Relaxed structures from a DFT study of these cases:
- a 2-atom Ni cluster on bare MgO(100)
- a single Ni adatom on bare MgO(100)
- a 3-atom Ni cluster on bare MgO(100)
- a 4-atom Ni cluster on bare MgO(100)
- a 5-atom Ni cluster on bare MgO(100)
- a 6-atom Ni cluster on bare MgO(100)

They can include metastable forms and reference structures, such as a clean host or a free molecule. Learned potentials proposed many of the starting structures, and made any amorphous part.

A slab (Mg48Ni3O48, net moment 2 μB), relaxed in rev-vdW-DF2 with the first 32 atoms held:
99
Lattice="11.8655 0 0 0 11.8655 0 0 0 22.7" pbc="T T F"
O 1.465 1.476 2
O 4.431 1.476 2
O 7.398 1.476 2
O 10.364 1.476 2
Mg 2.948 2.96 2.04
Mg 5.915 2.96 2.04
Mg 8.881 2.96 2.04
Mg 11.847 2.96 2.04
O 1.465 4.443 2
O 4.431 4.443 2
O 7.398 4.443 2
O 10.364 4.443 2
Mg 2.948 5.926 2.04
Mg 5.915 5.926 2.04
Mg 8.881 5.926 2.04
Mg 11.847 5.926 2.04
O 1.465 7.409 2
O 4.431 7.409 2
O 7.398 7.409 2
O 10.364 7.409 2
Mg 2.948 8.892 2.04
Mg 5.915 8.892 2.04
Mg 8.881 8.892 2.04
Mg 11.847 8.892 2.04
O 1.465 10.376 2
O 4.431 10.376 2
O 7.398 10.376 2
O 10.364 10.376 2
Mg 2.948 11.859 2.04
Mg 5.915 11.859 2.04
Mg 8.881 11.859 2.04
Mg 11.847 11.859 2.04
Mg 1.467 1.476 4.144
Mg 4.433 1.476 4.146
Mg 7.396 1.476 4.146
Mg 10.362 1.476 4.144
O 2.952 2.958 4.144
O 5.915 2.958 4.146
O 8.877 2.958 4.143
O 11.848 2.959 4.142
Mg 4.435 4.438 4.146
Mg 7.395 4.439 4.147
O 5.915 5.924 4.147
O 5.915 8.895 4.147
Mg 4.434 10.38 4.146
Mg 7.395 10.38 4.146
O 2.951 11.86 4.144
O 5.914 11.86 4.146
O 8.877 11.861 4.143
O 11.848 11.86 4.143
Mg 1.468 4.439 4.153
Mg 10.361 4.439 4.153
O 2.945 5.929 4.158
O 8.884 5.929 4.157
O 11.848 5.939 4.187
Mg 1.466 7.409 4.151
Mg 4.434 7.409 4.153
Mg 7.397 7.409 4.154
Mg 10.362 7.409 4.154
O 2.945 8.889 4.158
O 8.883 8.89 4.157
O 11.848 8.879 4.189
Mg 1.467 10.379 4.155
Mg 10.361 10.38 4.154
Mg 2.95 0.004 6.262
Mg 8.878 0.004 6.261
Mg 11.847 0.014 6.259
O 1.466 1.477 6.289
O 4.432 1.477 6.294
O 7.397 1.477 6.293
O 10.363 1.477 6.288
Mg 2.95 2.95 6.262
Mg 8.879 2.949 6.261
Mg 11.847 2.94 6.26
Mg 5.915 2.955 6.263
O 1.478 4.42 6.274
O 4.441 4.433 6.292
O 7.389 4.434 6.293
O 10.35 4.416 6.27
Mg 11.843 5.822 6.326
Mg 2.994 5.886 6.276
Mg 5.916 5.927 6.265
Mg 8.84 5.888 6.28
O 1.544 7.408 6.343
O 4.442 7.409 6.291
O 7.388 7.41 6.291
O 10.289 7.408 6.335
Mg 2.994 8.931 6.276
Mg 5.916 8.892 6.264
Mg 8.838 8.931 6.278
Mg 11.841 8.996 6.332
O 1.478 10.398 6.275
O 4.441 10.385 6.292
O 7.388 10.385 6.293
O 10.349 10.403 6.271
Mg 5.915 11.863 6.263
Ni 1.131 7.409 8.203
Ni 10.753 7.395 8.191
Ni 0.048 7.413 10.119

A slab (Mg48Ni4O48, net moment 4 μB), relaxed in r2SCAN+rVV10 with the first 32 atoms held:
100
Lattice="11.8655 0 0 0 11.8655 0 0 0 22.7" pbc="T T F"
O 1.465 1.476 2
O 4.431 1.476 2
O 7.398 1.476 2
O 10.364 1.476 2
Mg 2.948 2.96 2.04
Mg 5.915 2.96 2.04
Mg 8.881 2.96 2.04
Mg 11.847 2.96 2.04
O 1.465 4.443 2
O 4.431 4.443 2
O 7.398 4.443 2
O 10.364 4.443 2
Mg 2.948 5.926 2.04
Mg 5.915 5.926 2.04
Mg 8.881 5.926 2.04
Mg 11.847 5.926 2.04
O 1.465 7.409 2
O 4.431 7.409 2
O 7.398 7.409 2
O 10.364 7.409 2
Mg 2.948 8.892 2.04
Mg 5.915 8.892 2.04
Mg 8.881 8.892 2.04
Mg 11.847 8.892 2.04
O 1.465 10.376 2
O 4.431 10.376 2
O 7.398 10.376 2
O 10.364 10.376 2
Mg 2.948 11.859 2.04
Mg 5.915 11.859 2.04
Mg 8.881 11.859 2.04
Mg 11.847 11.859 2.04
Mg 1.463 1.476 4.125
Mg 4.419 1.486 4.116
Mg 7.416 1.493 4.105
Mg 10.37 1.476 4.122
O 2.954 2.955 4.129
O 5.909 2.95 4.135
O 8.888 2.968 4.109
O 11.852 2.963 4.114
Mg 1.464 4.443 4.12
Mg 4.43 4.444 4.125
Mg 7.399 4.447 4.123
Mg 10.371 4.449 4.113
O 2.946 5.922 4.117
O 5.915 5.926 4.119
O 8.882 5.93 4.117
O 11.847 5.926 4.114
Mg 1.458 7.403 4.112
Mg 4.43 7.405 4.123
Mg 7.4 7.408 4.126
Mg 10.365 7.409 4.12
O 2.941 8.884 4.109
O 5.921 8.902 4.136
O 8.875 8.898 4.13
O 11.843 8.889 4.114
Mg 1.459 10.376 4.122
Mg 4.413 10.36 4.104
Mg 7.41 10.367 4.117
Mg 10.366 10.376 4.125
O 2.958 11.864 4.137
O 5.915 11.858 4.133
O 8.871 11.853 4.136
O 11.847 11.859 4.115
Mg 5.913 11.861 6.137
O 1.456 1.483 6.229
O 7.45 1.53 6.18
O 10.383 1.486 6.219
Mg 2.923 2.98 6.227
Mg 8.925 2.998 6.194
Mg 11.851 2.961 6.205
O 1.462 4.445 6.236
O 4.425 4.448 6.235
O 7.407 4.457 6.228
O 10.374 4.452 6.226
Mg 2.945 5.922 6.207
Mg 5.914 5.926 6.211
Mg 8.884 5.929 6.207
Mg 11.847 5.926 6.204
O 1.455 7.399 6.226
O 4.422 7.396 6.229
O 7.404 7.404 6.236
O 10.367 7.406 6.236
Mg 2.903 8.854 6.192
Mg 8.907 8.871 6.228
Mg 11.843 8.891 6.205
O 4.38 10.322 6.183
O 1.447 10.365 6.219
O 10.373 10.368 6.229
Mg 11.847 11.859 6.21
O 4.41 1.495 6.314
Mg 5.913 3.017 6.253
Mg 5.915 8.834 6.25
O 7.419 10.356 6.317
Mg 2.883 11.859 6.266
Mg 8.947 11.859 6.268
Ni 7.227 1.294 8.155
Ni 4.611 10.564 8.153
Ni 4.982 0.889 8.301
Ni 6.87 10.968 8.279

A slab (Mg48Ni4O48, net moment 4 μB), relaxed in r2SCAN+rVV10 with the first 32 atoms held:
100
Lattice="11.8655 0 0 0 11.8655 0 0 0 22.7" pbc="T T F"
O 1.465 1.476 2
O 4.431 1.476 2
O 7.398 1.476 2
O 10.364 1.476 2
Mg 2.948 2.96 2.04
Mg 5.915 2.96 2.04
Mg 8.881 2.96 2.04
Mg 11.847 2.96 2.04
O 1.465 4.443 2
O 4.431 4.443 2
O 7.398 4.443 2
O 10.364 4.443 2
Mg 2.948 5.926 2.04
Mg 5.915 5.926 2.04
Mg 8.881 5.926 2.04
Mg 11.847 5.926 2.04
O 1.465 7.409 2
O 4.431 7.409 2
O 7.398 7.409 2
O 10.364 7.409 2
Mg 2.948 8.892 2.04
Mg 5.915 8.892 2.04
Mg 8.881 8.892 2.04
Mg 11.847 8.892 2.04
O 1.465 10.376 2
O 4.431 10.376 2
O 7.398 10.376 2
O 10.364 10.376 2
Mg 2.948 11.859 2.04
Mg 5.915 11.859 2.04
Mg 8.881 11.859 2.04
Mg 11.847 11.859 2.04
Mg 1.466 1.478 4.113
Mg 4.426 1.479 4.119
Mg 7.396 1.477 4.124
Mg 10.37 1.481 4.117
O 2.945 2.965 4.11
O 5.919 2.958 4.125
O 8.878 2.957 4.124
O 11.849 2.965 4.111
Mg 1.466 4.444 4.114
Mg 4.426 4.446 4.114
Mg 7.397 4.444 4.12
Mg 10.37 4.447 4.112
O 2.947 5.926 4.114
O 5.914 5.926 4.116
O 8.882 5.926 4.116
O 11.849 5.926 4.113
Mg 1.465 7.408 4.114
Mg 4.426 7.406 4.114
Mg 7.397 7.408 4.12
Mg 10.37 7.405 4.113
O 2.945 8.887 4.11
O 5.919 8.894 4.124
O 8.877 8.895 4.124
O 11.849 8.887 4.111
Mg 1.466 10.374 4.113
Mg 4.426 10.373 4.119
Mg 7.396 10.375 4.124
Mg 10.37 10.371 4.118
O 2.946 11.859 4.111
O 11.847 11.859 4.111
O 5.93 11.859 4.162
O 8.868 11.859 4.156
O 1.463 1.477 6.223
O 4.402 1.496 6.197
O 10.389 1.493 6.206
Mg 2.937 2.961 6.196
Mg 5.872 3.006 6.212
Mg 8.925 3.011 6.204
Mg 11.859 2.962 6.195
O 1.465 4.443 6.229
O 4.423 4.454 6.228
O 7.398 4.452 6.231
O 10.374 4.454 6.227
Mg 2.945 5.926 6.198
Mg 5.915 5.926 6.198
Mg 8.88 5.926 6.198
Mg 11.853 5.926 6.196
O 1.465 7.408 6.229
O 4.423 7.399 6.228
O 7.398 7.4 6.231
O 10.374 7.398 6.227
Mg 5.871 8.847 6.212
Mg 8.925 8.841 6.204
Mg 2.937 8.891 6.196
Mg 11.859 8.891 6.196
O 1.463 10.375 6.223
O 4.402 10.356 6.197
O 10.389 10.359 6.206
Mg 0.004 11.859 6.197
Mg 2.926 11.859 6.199
O 7.405 1.563 6.276
O 7.405 10.288 6.276
Mg 5.782 11.859 6.284
Mg 9.004 11.859 6.252
Ni 7.413 1.114 8.109
Ni 7.413 10.738 8.109
Ni 5.944 11.859 9.432
Ni 8.134 11.859 9.917

A slab (Mg48Ni4O48, net moment 4 μB), relaxed in r2SCAN+rVV10 with the first 32 atoms held:
100
Lattice="11.8655 0 0 0 11.8655 0 0 0 22.7" pbc="T T F"
O 1.465 1.476 2
O 4.431 1.476 2
O 7.398 1.476 2
O 10.364 1.476 2
Mg 2.948 2.96 2.04
Mg 5.915 2.96 2.04
Mg 8.881 2.96 2.04
Mg 11.847 2.96 2.04
O 1.465 4.443 2
O 4.431 4.443 2
O 7.398 4.443 2
O 10.364 4.443 2
Mg 2.948 5.926 2.04
Mg 5.915 5.926 2.04
Mg 8.881 5.926 2.04
Mg 11.847 5.926 2.04
O 1.465 7.409 2
O 4.431 7.409 2
O 7.398 7.409 2
O 10.364 7.409 2
Mg 2.948 8.892 2.04
Mg 5.915 8.892 2.04
Mg 8.881 8.892 2.04
Mg 11.847 8.892 2.04
O 1.465 10.376 2
O 4.431 10.376 2
O 7.398 10.376 2
O 10.364 10.376 2
Mg 2.948 11.859 2.04
Mg 5.915 11.859 2.04
Mg 8.881 11.859 2.04
Mg 11.847 11.859 2.04
Mg 1.466 1.476 4.119
Mg 4.431 1.476 4.12
Mg 7.397 1.475 4.124
Mg 10.365 1.475 4.123
O 2.948 2.961 4.116
O 5.917 2.956 4.124
O 11.845 2.956 4.124
Mg 1.469 4.449 4.113
Mg 4.427 4.449 4.112
Mg 7.394 4.449 4.118
Mg 10.368 4.449 4.118
O 2.948 5.928 4.114
O 5.91 5.928 4.111
O 8.881 5.926 4.111
O 11.852 5.928 4.111
Mg 1.466 7.41 4.114
Mg 4.43 7.41 4.114
Mg 7.396 7.41 4.113
Mg 10.366 7.41 4.113
O 2.948 8.891 4.114
O 5.909 8.89 4.11
O 8.881 8.89 4.11
O 11.853 8.89 4.11
Mg 1.468 10.37 4.114
Mg 4.428 10.37 4.114
Mg 7.395 10.37 4.119
Mg 10.367 10.37 4.119
O 2.948 11.858 4.116
O 5.917 11.863 4.125
O 11.845 11.863 4.125
O 8.881 0.007 4.161
O 8.881 2.946 4.157
O 1.474 1.477 6.231
O 4.422 1.477 6.231
Mg 0.033 3.003 6.206
Mg 2.948 2.959 6.198
Mg 5.864 3.003 6.205
O 1.476 4.452 6.227
O 4.42 4.452 6.227
O 7.381 4.469 6.205
O 10.381 4.469 6.205
Mg 2.948 5.931 6.197
Mg 5.913 5.938 6.195
Mg 8.88 5.949 6.197
Mg 11.849 5.938 6.196
O 1.466 7.409 6.229
O 4.431 7.409 6.229
O 7.397 7.408 6.223
O 10.365 7.408 6.223
Mg 2.949 8.889 6.198
Mg 5.913 8.881 6.196
Mg 8.881 8.87 6.199
Mg 11.849 8.881 6.196
O 7.379 10.347 6.199
O 10.383 10.347 6.199
O 1.476 10.367 6.228
O 4.421 10.367 6.228
Mg 0.029 11.816 6.21
Mg 5.867 11.816 6.21
Mg 2.948 11.86 6.198
O 7.31 1.481 6.274
O 10.451 1.481 6.275
Mg 8.882 3.085 6.258
Mg 8.881 11.727 6.281
Ni 7.759 1.488 8.104
Ni 10.002 1.488 8.105
Ni 8.88 0.122 9.524
Ni 8.88 2.34 9.858

A slab (Mg48Ni4O48), relaxed in r2SCAN+rVV10 with the first 32 atoms held:
100
Lattice="11.8655 0 0 0 11.8655 0 0 0 22.7" pbc="T T F"
O 1.465 1.476 2
O 4.431 1.476 2
O 7.398 1.476 2
O 10.364 1.476 2
Mg 2.948 2.96 2.04
Mg 5.915 2.96 2.04
Mg 8.881 2.96 2.04
Mg 11.847 2.96 2.04
O 1.465 4.443 2
O 4.431 4.443 2
O 7.398 4.443 2
O 10.364 4.443 2
Mg 2.948 5.926 2.04
Mg 5.915 5.926 2.04
Mg 8.881 5.926 2.04
Mg 11.847 5.926 2.04
O 1.465 7.409 2
O 4.431 7.409 2
O 7.398 7.409 2
O 10.364 7.409 2
Mg 2.948 8.892 2.04
Mg 5.915 8.892 2.04
Mg 8.881 8.892 2.04
Mg 11.847 8.892 2.04
O 1.465 10.376 2
O 4.431 10.376 2
O 7.398 10.376 2
O 10.364 10.376 2
Mg 2.948 11.859 2.04
Mg 5.915 11.859 2.04
Mg 8.881 11.859 2.04
Mg 11.847 11.859 2.04
Mg 1.465 1.473 4.122
Mg 4.434 1.473 4.116
Mg 7.395 1.472 4.116
Mg 10.364 1.473 4.123
O 2.949 2.96 4.121
O 5.915 2.958 4.116
O 8.88 2.96 4.121
O 11.847 2.968 4.137
Mg 1.475 4.428 4.112
Mg 4.434 4.441 4.123
Mg 7.395 4.441 4.124
Mg 10.354 4.427 4.113
O 2.939 5.926 4.137
O 5.915 5.926 4.12
O 8.89 5.926 4.137
O 11.847 5.926 4.137
Mg 1.475 7.425 4.113
Mg 4.434 7.412 4.124
Mg 7.396 7.412 4.124
Mg 10.354 7.424 4.113
O 2.95 8.892 4.121
O 5.915 8.894 4.117
O 8.88 8.892 4.121
O 11.848 8.884 4.136
Mg 1.465 10.379 4.123
Mg 4.434 10.379 4.116
Mg 7.395 10.379 4.116
Mg 10.364 10.379 4.122
O 2.953 11.859 4.113
O 5.915 11.859 4.115
O 8.877 11.859 4.113
O 11.847 11.859 4.114
O 1.475 1.461 6.221
O 4.438 1.47 6.232
O 7.391 1.47 6.232
O 10.354 1.46 6.222
Mg 2.978 2.921 6.212
Mg 8.851 2.921 6.211
Mg 5.914 2.956 6.206
O 1.5 4.408 6.239
O 4.441 4.435 6.233
O 7.388 4.435 6.233
O 10.328 4.408 6.238
Mg 3.012 5.926 6.248
Mg 5.915 5.926 6.211
Mg 8.817 5.926 6.248
Mg 11.847 5.926 6.15
O 1.501 7.443 6.238
O 4.441 7.417 6.233
O 7.389 7.418 6.233
O 10.329 7.443 6.239
Mg 2.978 8.931 6.212
Mg 5.915 8.896 6.206
Mg 8.852 8.931 6.212
O 1.475 10.392 6.222
O 4.438 10.382 6.232
O 7.391 10.382 6.232
O 10.354 10.392 6.221
Mg 2.95 11.859 6.204
Mg 5.915 11.859 6.203
Mg 8.879 11.859 6.204
Mg 11.848 11.859 6.206
Mg 11.848 2.881 6.277
Mg 11.847 8.97 6.279
Ni 1.116 4.732 8.179
Ni 10.712 4.731 8.178
Ni 1.117 7.12 8.179
Ni 10.714 7.119 8.18

A slab (Mg48Ni4O48, net moment 4 μB), relaxed in r2SCAN+rVV10 with the first 32 atoms held:
100
Lattice="11.8655 0 0 0 11.8655 0 0 0 22.7" pbc="T T F"
O 1.465 1.476 2
O 4.431 1.476 2
O 7.398 1.476 2
O 10.364 1.476 2
Mg 2.948 2.96 2.04
Mg 5.915 2.96 2.04
Mg 8.881 2.96 2.04
Mg 11.847 2.96 2.04
O 1.465 4.443 2
O 4.431 4.443 2
O 7.398 4.443 2
O 10.364 4.443 2
Mg 2.948 5.926 2.04
Mg 5.915 5.926 2.04
Mg 8.881 5.926 2.04
Mg 11.847 5.926 2.04
O 1.465 7.409 2
O 4.431 7.409 2
O 7.398 7.409 2
O 10.364 7.409 2
Mg 2.948 8.892 2.04
Mg 5.915 8.892 2.04
Mg 8.881 8.892 2.04
Mg 11.847 8.892 2.04
O 1.465 10.376 2
O 4.431 10.376 2
O 7.398 10.376 2
O 10.364 10.376 2
Mg 2.948 11.859 2.04
Mg 5.915 11.859 2.04
Mg 8.881 11.859 2.04
Mg 11.847 11.859 2.04
Mg 1.458 1.468 4.112
Mg 4.433 1.473 4.122
Mg 7.401 1.475 4.117
Mg 10.361 1.474 4.115
O 2.952 2.962 4.124
O 5.906 2.965 4.13
O 8.881 2.955 4.111
O 11.843 2.954 4.111
Mg 1.455 4.433 4.118
Mg 4.438 4.441 4.118
Mg 7.398 4.445 4.125
Mg 10.358 4.438 4.112
O 8.885 5.927 4.11
O 11.851 5.928 4.12
Mg 1.461 7.416 4.118
Mg 4.438 7.413 4.136
Mg 7.403 7.415 4.118
Mg 10.363 7.411 4.119
O 2.945 8.883 4.143
O 5.918 8.895 4.121
O 8.887 8.899 4.111
O 11.849 8.89 4.121
Mg 1.466 10.376 4.122
Mg 4.436 10.376 4.123
Mg 7.402 10.379 4.118
Mg 10.362 10.38 4.113
O 2.949 11.86 4.116
O 5.918 11.863 4.116
O 8.881 11.861 4.115
O 11.844 11.858 4.113
O 2.952 5.923 4.157
O 5.903 5.922 4.155
O 1.454 1.464 6.23
O 4.429 1.469 6.236
O 7.403 1.472 6.234
O 10.362 1.476 6.232
Mg 2.902 2.898 6.201
Mg 5.951 2.927 6.219
Mg 11.833 2.948 6.197
Mg 8.884 2.959 6.199
O 1.438 4.414 6.206
O 7.42 4.433 6.201
O 10.357 4.435 6.228
Mg 2.885 5.875 6.228
Mg 8.895 5.928 6.2
Mg 11.8 5.891 6.206
O 7.439 7.436 6.207
O 10.364 7.409 6.232
O 4.469 7.455 6.229
Mg 5.955 8.929 6.223
Mg 8.889 8.898 6.2
Mg 11.815 8.926 6.205
O 1.455 10.391 6.215
O 4.448 10.397 6.227
O 7.409 10.388 6.234
O 10.36 10.383 6.232
Mg 2.949 11.859 6.204
Mg 5.917 11.862 6.205
Mg 8.882 11.862 6.202
Mg 11.844 11.861 6.2
O 4.392 4.353 6.32
Mg 6.037 5.973 6.301
O 1.39 7.405 6.269
Mg 2.968 8.975 6.271
Ni 4.562 4.9 8.137
Ni 1.958 7.415 8.143
Ni 4.194 7.115 8.203
Ni 5.93 6.136 9.303

A slab (Mg48Ni4O48, net moment 4 μB), relaxed in r2SCAN+rVV10 with the first 32 atoms held:
100
Lattice="11.8655 0 0 0 11.8655 0 0 0 22.7" pbc="T T F"
O 1.465 1.476 2
O 4.431 1.476 2
O 7.398 1.476 2
O 10.364 1.476 2
Mg 2.948 2.96 2.04
Mg 5.915 2.96 2.04
Mg 8.881 2.96 2.04
Mg 11.847 2.96 2.04
O 1.465 4.443 2
O 4.431 4.443 2
O 7.398 4.443 2
O 10.364 4.443 2
Mg 2.948 5.926 2.04
Mg 5.915 5.926 2.04
Mg 8.881 5.926 2.04
Mg 11.847 5.926 2.04
O 1.465 7.409 2
O 4.431 7.409 2
O 7.398 7.409 2
O 10.364 7.409 2
Mg 2.948 8.892 2.04
Mg 5.915 8.892 2.04
Mg 8.881 8.892 2.04
Mg 11.847 8.892 2.04
O 1.465 10.376 2
O 4.431 10.376 2
O 7.398 10.376 2
O 10.364 10.376 2
Mg 2.948 11.859 2.04
Mg 5.915 11.859 2.04
Mg 8.881 11.859 2.04
Mg 11.847 11.859 2.04
Mg 1.466 1.477 4.116
Mg 4.43 1.477 4.116
Mg 7.397 1.478 4.116
Mg 10.365 1.478 4.116
O 2.948 2.958 4.116
O 5.909 2.957 4.112
O 8.881 2.957 4.112
O 11.853 2.957 4.112
Mg 1.468 4.438 4.117
Mg 4.428 4.438 4.117
Mg 7.396 4.438 4.123
Mg 10.366 4.438 4.123
O 2.948 5.925 4.118
O 5.917 5.931 4.127
O 11.845 5.931 4.128
Mg 1.466 7.408 4.122
Mg 4.43 7.408 4.122
Mg 7.398 7.406 4.125
Mg 10.364 7.406 4.126
O 2.948 8.894 4.118
O 5.917 8.889 4.126
O 11.845 8.889 4.126
Mg 1.47 10.382 4.115
Mg 4.427 10.382 4.114
Mg 7.393 10.382 4.12
Mg 10.369 10.382 4.12
O 2.948 11.861 4.116
O 5.91 11.86 4.114
O 8.881 11.858 4.114
O 11.851 11.86 4.114
O 8.881 5.942 4.164
O 8.881 8.879 4.157
Mg 2.948 -0.001 6.201
Mg 5.913 0.006 6.201
Mg 8.881 0.016 6.202
Mg 11.849 0.006 6.201
O 1.466 1.476 6.234
O 4.43 1.476 6.234
O 7.397 1.474 6.23
O 10.365 1.474 6.23
Mg 5.913 2.949 6.2
Mg 8.881 2.939 6.209
Mg 11.849 2.949 6.2
Mg 2.948 2.956 6.202
O 1.475 4.434 6.234
O 4.421 4.434 6.234
O 7.377 4.413 6.2
O 10.385 4.413 6.2
Mg 0.025 5.883 6.215
Mg 2.948 5.926 6.204
Mg 5.871 5.883 6.215
O 1.475 7.41 6.236
O 4.422 7.41 6.236
Mg 0.034 8.937 6.206
Mg 2.948 8.892 6.204
Mg 5.862 8.937 6.206
O 1.476 10.386 6.232
O 4.421 10.385 6.232
O 7.382 10.399 6.215
O 10.38 10.399 6.215
Mg 8.881 5.794 6.3
O 7.311 7.42 6.286
O 10.451 7.421 6.286
Mg 8.881 9.012 6.25
Ni 7.757 7.427 8.125
Ni 10.005 7.426 8.124
Ni 8.881 5.813 9.288
Ni 8.881 7.943 9.997

A slab (Mg48Ni4O48, net moment 4 μB), relaxed in r2SCAN+rVV10 with the first 32 atoms held:
100
Lattice="11.8655 0 0 0 11.8655 0 0 0 22.7" pbc="T T F"
O 1.465 1.476 2
O 4.431 1.476 2
O 7.398 1.476 2
O 10.364 1.476 2
Mg 2.948 2.96 2.04
Mg 5.915 2.96 2.04
Mg 8.881 2.96 2.04
Mg 11.847 2.96 2.04
O 1.465 4.443 2
O 4.431 4.443 2
O 7.398 4.443 2
O 10.364 4.443 2
Mg 2.948 5.926 2.04
Mg 5.915 5.926 2.04
Mg 8.881 5.926 2.04
Mg 11.847 5.926 2.04
O 1.465 7.409 2
O 4.431 7.409 2
O 7.398 7.409 2
O 10.364 7.409 2
Mg 2.948 8.892 2.04
Mg 5.915 8.892 2.04
Mg 8.881 8.892 2.04
Mg 11.847 8.892 2.04
O 1.465 10.376 2
O 4.431 10.376 2
O 7.398 10.376 2
O 10.364 10.376 2
Mg 2.948 11.859 2.04
Mg 5.915 11.859 2.04
Mg 8.881 11.859 2.04
Mg 11.847 11.859 2.04
Mg 1.466 1.478 4.116
Mg 4.426 1.478 4.123
Mg 7.395 1.476 4.127
Mg 10.371 1.481 4.121
O 2.945 2.966 4.113
O 5.919 2.958 4.128
O 8.878 2.957 4.127
O 11.848 2.964 4.115
Mg 1.466 4.444 4.117
Mg 4.426 4.446 4.117
Mg 7.397 4.444 4.124
Mg 10.37 4.447 4.116
O 2.947 5.926 4.117
O 5.913 5.926 4.118
O 8.883 5.926 4.119
O 11.849 5.926 4.116
Mg 1.466 7.408 4.117
Mg 4.426 7.406 4.117
Mg 7.397 7.408 4.124
Mg 10.37 7.405 4.116
O 2.945 8.887 4.113
O 5.919 8.895 4.128
O 8.878 8.895 4.128
O 11.848 8.888 4.115
Mg 1.466 10.374 4.116
Mg 4.426 10.374 4.124
Mg 7.395 10.376 4.127
Mg 10.371 10.371 4.121
O 2.945 11.859 4.113
O 11.847 11.859 4.115
O 5.93 11.859 4.164
O 8.868 11.859 4.158
O 1.463 1.477 6.231
O 4.401 1.497 6.202
O 10.388 1.492 6.217
Mg 2.937 2.961 6.203
Mg 5.871 3.003 6.217
Mg 8.925 3.012 6.208
Mg 11.86 2.962 6.203
O 1.465 4.444 6.236
O 4.423 4.453 6.236
O 7.398 4.453 6.238
O 10.374 4.453 6.235
Mg 2.945 5.926 6.204
Mg 5.915 5.926 6.207
Mg 8.88 5.926 6.206
Mg 11.853 5.926 6.204
O 1.465 7.408 6.236
O 4.423 7.399 6.236
O 7.398 7.399 6.238
O 10.374 7.398 6.235
Mg 5.871 8.849 6.217
Mg 8.925 8.84 6.209
Mg 2.937 8.891 6.203
Mg 11.86 8.89 6.203
O 1.463 10.375 6.231
O 4.401 10.355 6.202
O 10.388 10.36 6.216
Mg 0.005 11.859 6.204
Mg 2.926 11.859 6.21
O 7.408 1.566 6.287
O 7.408 10.287 6.287
Mg 5.78 11.859 6.303
Mg 9.005 11.859 6.257
Ni 7.422 1.116 8.125
Ni 7.422 10.736 8.125
Ni 5.828 11.859 9.31
Ni 7.966 11.859 9.991

A slab (Mg48Ni4O48, net moment 2 μB), relaxed in PBEsol with the first 32 atoms held:
100
Lattice="11.8655 0 0 0 11.8655 0 0 0 22.7" pbc="T T F"
O 1.465 1.476 2
O 4.431 1.476 2
O 7.398 1.476 2
O 10.364 1.476 2
Mg 2.948 2.96 2.04
Mg 5.915 2.96 2.04
Mg 8.881 2.96 2.04
Mg 11.847 2.96 2.04
O 1.465 4.443 2
O 4.431 4.443 2
O 7.398 4.443 2
O 10.364 4.443 2
Mg 2.948 5.926 2.04
Mg 5.915 5.926 2.04
Mg 8.881 5.926 2.04
Mg 11.847 5.926 2.04
O 1.465 7.409 2
O 4.431 7.409 2
O 7.398 7.409 2
O 10.364 7.409 2
Mg 2.948 8.892 2.04
Mg 5.915 8.892 2.04
Mg 8.881 8.892 2.04
Mg 11.847 8.892 2.04
O 1.465 10.376 2
O 4.431 10.376 2
O 7.398 10.376 2
O 10.364 10.376 2
Mg 2.948 11.859 2.04
Mg 5.915 11.859 2.04
Mg 8.881 11.859 2.04
Mg 11.847 11.859 2.04
Mg 1.468 1.473 4.139
Mg 4.434 1.473 4.131
Mg 7.395 1.473 4.131
Mg 10.361 1.473 4.139
O 2.95 2.958 4.135
O 5.915 2.956 4.128
O 8.88 2.958 4.135
Mg 1.482 4.425 4.121
Mg 4.435 4.44 4.139
Mg 7.394 4.44 4.14
Mg 10.347 4.425 4.122
O 5.915 5.926 4.128
O 11.847 5.926 4.147
Mg 1.482 7.427 4.121
Mg 4.435 7.412 4.14
Mg 7.394 7.412 4.14
Mg 10.347 7.427 4.122
O 2.95 8.894 4.135
O 5.915 8.896 4.128
O 8.879 8.894 4.135
Mg 1.468 10.379 4.139
Mg 4.434 10.379 4.131
Mg 7.395 10.379 4.131
Mg 10.361 10.379 4.139
O 2.952 11.859 4.128
O 5.915 11.859 4.128
O 8.877 11.859 4.128
O 11.847 11.859 4.128
O 11.847 2.972 4.152
O 2.936 5.926 4.153
O 8.893 5.926 4.153
O 11.847 8.88 4.152
Mg 11.847 5.926 6.147
Mg 5.915 2.956 6.231
Mg 5.915 5.926 6.234
Mg 5.915 8.896 6.231
Mg 2.952 11.859 6.23
Mg 5.915 11.859 6.23
Mg 8.877 11.859 6.23
Mg 11.847 11.859 6.233
O 1.474 1.459 6.256
O 4.439 1.468 6.263
O 7.39 1.468 6.263
O 10.355 1.459 6.256
Mg 2.986 2.921 6.255
Mg 8.843 2.921 6.255
Mg 11.847 2.879 6.29
O 1.518 4.388 6.265
O 4.449 4.433 6.255
O 7.381 4.433 6.256
O 10.311 4.388 6.265
Mg 3.028 5.926 6.29
Mg 8.801 5.926 6.29
O 4.449 7.419 6.255
O 7.381 7.419 6.255
O 1.518 7.463 6.265
O 10.311 7.463 6.265
Mg 2.986 8.931 6.255
Mg 8.843 8.931 6.255
Mg 11.847 8.973 6.291
O 1.474 10.393 6.256
O 4.439 10.384 6.263
O 7.39 10.384 6.263
O 10.355 10.393 6.256
Ni 1.102 4.806 8.111
Ni 10.727 4.806 8.111
Ni 1.102 7.046 8.112
Ni 10.727 7.046 8.112
